Relaxed structures from a DFT study of gaseous GeMe2(OH)2; name: dihydroxydimethylgermane

They can include metastable forms and fragments. An ion may have rearranged or come apart. Learned potentials proposed many of the starting structures.

The neutral form of GeMe2(OH)2 (2 C, 1 Ge, 8 H and 2 O atoms, singlet), relaxed in ωB97X-D3(BJ):
13
pbc="F F F"
Ge -0.034 -0.207 0.214
C 1.438 -0.276 -1.037
H 2.076 -1.144 -0.819
H 2.044 0.639 -0.969
H 1.056 -0.376 -2.064
C -1.279 1.257 0.017
H -0.758 2.216 0.153
H -2.071 1.183 0.777
H -1.741 1.24 -0.981
O 0.54 -0.068 1.901
H 1.152 -0.771 2.144
O -0.84 -1.791 0.03
H -1.583 -1.902 0.634

The cation of GeMe2(OH)2 (2 C, 1 Ge, 8 H and 2 O atoms, charge +1, doublet), relaxed in ωB97X-D3(BJ):
13
pbc="F F F"
Ge -0.177 -0.218 0.515
C 1.383 -0.241 -1.111
H 1.906 -1.158 -0.815
H 1.87 0.716 -0.887
H 0.737 -0.292 -1.996
C -1.26 1.274 -0.006
H -0.644 2.184 0.012
H -2.067 1.356 0.739
H -1.683 1.109 -1.006
O 0.887 0.024 1.85
H 1.158 -0.766 2.343
O -0.686 -1.872 0.467
H -1.426 -2.118 -0.105
